Relaxed surfaces of SrF3Br (P-6m2)

Miller indices refer to the conventional cell with roughly a = 4.1 Å, c = 6.8 Å. A slab's termination, or an adsorbate's site, needn't be the most stable one. Unless it was free, the lattice is the bulk crystal's, which may come from another functional.

A (10-10) slab (4 Br, 12 F and 4 Sr atoms), relaxed in r2SCAN with the first 6 atoms held:
20
Lattice="4.1007 0 0 0 6.7838 0 0 0 28.4213" pbc="T T F"
Sr 0 0 12.435
F 2.05 0 13.619
F 0 1.405 14.803
Br 0 3.392 14.803
F 0 5.379 14.803
Sr 2.05 0 15.986
F 0 1.393 7.791
Br 0 3.392 7.761
F 0 5.39 7.791
Sr 2.05 0 8.879
F 0 0 10.081
F 2.05 1.402 11.228
Br 2.05 3.392 11.233
F 2.05 5.382 11.228
F 0 0 17.174
F 2.05 1.41 18.323
Br 2.05 3.392 18.338
F 2.05 5.373 18.323
Sr 0 0 19.536
F 2.05 0 20.688

A (11-22) slab (6 Br, 18 F and 6 Sr atoms), relaxed in r2SCAN with the first 12 atoms held:
30
Lattice="7.1025 0 0 0 7.9269 0 0 0 26.2292" pbc="T T F"
F 0 7.008 11.209
F 3.551 3.543 11.511
Br 0 0.781 12.237
F 1.184 4.745 12.237
Sr 5.919 4.745 12.237
F 3.551 5.947 12.964
F 0 2.482 13.265
Sr 2.368 3.684 13.992
F 4.735 3.684 13.992
Br 3.551 7.648 13.992
F 0 4.887 14.719
F 3.551 1.421 15.02
F 6.188 1.255 7.999
Br 6.797 2.929 8.773
F 1.419 6.939 8.75
Sr 6.241 6.936 8.922
F 0.284 4.676 9.633
F 4.017 7.884 9.89
F 4.832 5.473 10.182
Sr 2.457 5.79 10.493
Br 3.741 1.743 10.644
Br 0.19 6.686 15.585
Sr 6.008 2.639 15.736
F 1.28 2.956 16.047
F 0.466 0.545 16.339
F 3.835 3.753 16.596
Sr 2.69 1.493 17.307
F 4.97 1.491 17.479
Br 3.245 5.5 17.457
F 2.636 7.175 18.231

A (10-11) slab (10 Br, 30 F and 10 Sr atoms), relaxed in r2SCAN with the first 24 atoms held:
50
Lattice="7.9269 0 0 -2.1213 7.9222 0 0 0 31.1312" pbc="T T F"
F 4.887 3.431 12.149
F 3.826 7.392 12.149
Sr 3.684 0.987 12.547
Sr 2.624 4.948 12.547
Br 6.587 3.886 13.071
Br 5.526 7.847 13.071
F 2.624 2.825 13.595
F 1.563 6.786 13.595
F 1.421 0.381 13.992
F 0.361 4.342 13.992
F 3.826 1.024 15.296
F 2.765 4.986 15.296
Sr 1.563 2.541 15.693
Sr 0.502 6.502 15.693
Br 5.526 1.48 16.217
Br 4.466 5.441 16.217
F 1.563 0.419 16.742
F 0.502 4.38 16.742
F 7.227 1.935 17.139
F 6.166 5.896 17.139
F 1.705 2.579 18.442
F 0.644 6.54 18.442
Sr 0.502 0.135 18.839
Sr -0.558 4.096 18.839
F 4.93 1.298 8.152
F 5.779 6.435 8.963
F -0.79 3.554 9.21
Sr 4.755 3.226 9.497
Sr 3.573 7.475 9.512
Br -0.417 6.757 9.802
Br 0.883 2.986 9.942
F 3.479 5.162 10.24
F 2.695 2.422 10.723
F 1.383 7.086 10.731
F 5.34 1.421 10.802
Br 3.454 3.049 19.157
Br 2.343 7.039 19.264
F -0.386 2.024 20.048
F 5.218 3.417 20.029
F 6.267 5.9 19.96
F 4.083 7.536 20.117
F 1.678 0.207 21.219
Sr 4.886 5.378 21.836
Sr 6.118 1.511 21.861
Br 2.852 1.443 22.076
F 2.488 5.437 22.062
Br 0.748 4.683 22.192
F 6.784 3.868 22.358
F 4.25 2.863 22.75
F 4.727 7.47 22.825

A (10-13) slab (12 Br, 36 F and 12 Sr atoms), relaxed in r2SCAN with the first 24 atoms held:
60
Lattice="8.2013 0 0 2.0503 12.6303 0 0 0 26.9311" pbc="T T F"
F 2.05 7.394 11.515
F 6.151 7.394 11.515
F 2.05 4.642 11.601
F 6.151 4.642 11.601
Sr 2.05 2.645 12.873
Sr 6.151 2.645 12.873
F 4.101 12.524 12.96
F 8.201 12.524 12.96
Br 2.05 8.461 13.191
Br 6.151 8.461 13.191
F 4.101 4.398 13.422
F 8.201 4.398 13.422
F 4.101 1.647 13.509
F 8.201 1.647 13.509
Sr 2.05 12.28 14.78
Sr 6.151 12.28 14.78
F 2.05 9.528 14.867
F 6.151 9.528 14.867
Br 4.101 5.465 15.098
Br 8.201 5.465 15.098
F 2.05 1.403 15.33
F 6.151 1.403 15.33
F 4.101 11.281 15.416
F 8.201 11.281 15.416
F 10.152 12.177 8.685
F 6.159 5.025 9.012
F 2.055 5.837 9.118
F 4.355 7.5 9.202
F 7.948 7.511 9.175
Sr 2.052 8.166 9.239
F 6.169 11.521 9.235
Br 8.143 1.066 9.732
Sr 6.152 8.962 9.671
Br 4.113 0.694 9.971
F 8.553 9.828 10.142
F 3.747 9.869 10.094
Sr 4.185 5.213 10.303
Sr 8.123 5.239 10.341
F 4.096 2.538 10.812
F 8.202 2.733 10.974
Br 3.902 11.207 11.535
Br 8.397 11.185 11.559
Br 2.404 2.714 16.793
Br 6.574 2.668 16.803
F 4.108 6.545 16.783
F 8.222 6.543 16.792
Sr 4.19 9.607 16.964
Sr 8.136 9.621 16.979
F 6.154 11.062 17.147
F 2.045 11.275 17.237
F 6.166 8.406 17.729
F 2.063 8.569 17.738
F 6.994 3.928 18.194
F 2.759 4.021 18.163
Sr 2.049 6.347 18.531
Sr 6.156 6.227 18.557
Br 0.198 0.237 18.781
F 4.107 6.568 19.585
F 8.2 6.557 19.6
Br 0.436 1.888 20.419

A (10-13) slab (12 Br, 36 F and 12 Sr atoms), relaxed in r2SCAN with the first 24 atoms held:
60
Lattice="8.2013 0 0 2.0503 12.6303 0 0 0 26.9311" pbc="T T F"
F 2.05 7.394 11.515
F 6.151 7.394 11.515
F 2.05 4.642 11.601
F 6.151 4.642 11.601
Sr 2.05 2.645 12.873
Sr 6.151 2.645 12.873
F 4.101 12.524 12.96
F 8.201 12.524 12.96
Br 2.05 8.461 13.191
Br 6.151 8.461 13.191
F 4.101 4.398 13.422
F 8.201 4.398 13.422
F 4.101 1.647 13.509
F 8.201 1.647 13.509
Sr 2.05 12.28 14.78
Sr 6.151 12.28 14.78
F 2.05 9.528 14.867
F 6.151 9.528 14.867
Br 4.101 5.465 15.098
Br 8.201 5.465 15.098
F 2.05 1.403 15.33
F 6.151 1.403 15.33
F 4.101 11.281 15.416
F 8.201 11.281 15.416
F 10.177 12.176 8.686
F 6.16 5.026 9.02
F 2.055 5.842 9.123
F 4.357 7.503 9.208
F 7.949 7.514 9.186
Sr 2.053 8.173 9.241
F 6.167 11.53 9.23
Br 8.157 1.064 9.734
Sr 6.154 8.971 9.677
Br 4.109 0.703 9.968
F 8.554 9.844 10.125
F 3.751 9.875 10.088
Sr 4.179 5.22 10.314
Sr 8.13 5.246 10.352
F 4.091 2.546 10.816
F 8.202 2.734 10.974
Br 3.907 11.209 11.533
Br 8.396 11.193 11.551
Br 2.394 2.714 16.793
Br 6.518 2.655 16.829
F 4.108 6.547 16.783
F 8.221 6.538 16.796
Sr 4.191 9.603 16.96
Sr 8.135 9.619 16.975
F 6.153 11.062 17.146
F 2.047 11.272 17.235
F 6.167 8.406 17.727
F 2.062 8.57 17.735
F 6.892 3.903 18.244
F 2.74 4.021 18.164
Sr 2.049 6.352 18.534
Sr 6.153 6.231 18.565
Br 0.234 0.221 18.78
F 4.104 6.581 19.589
F 8.202 6.554 19.603
Br 0.496 1.872 20.414
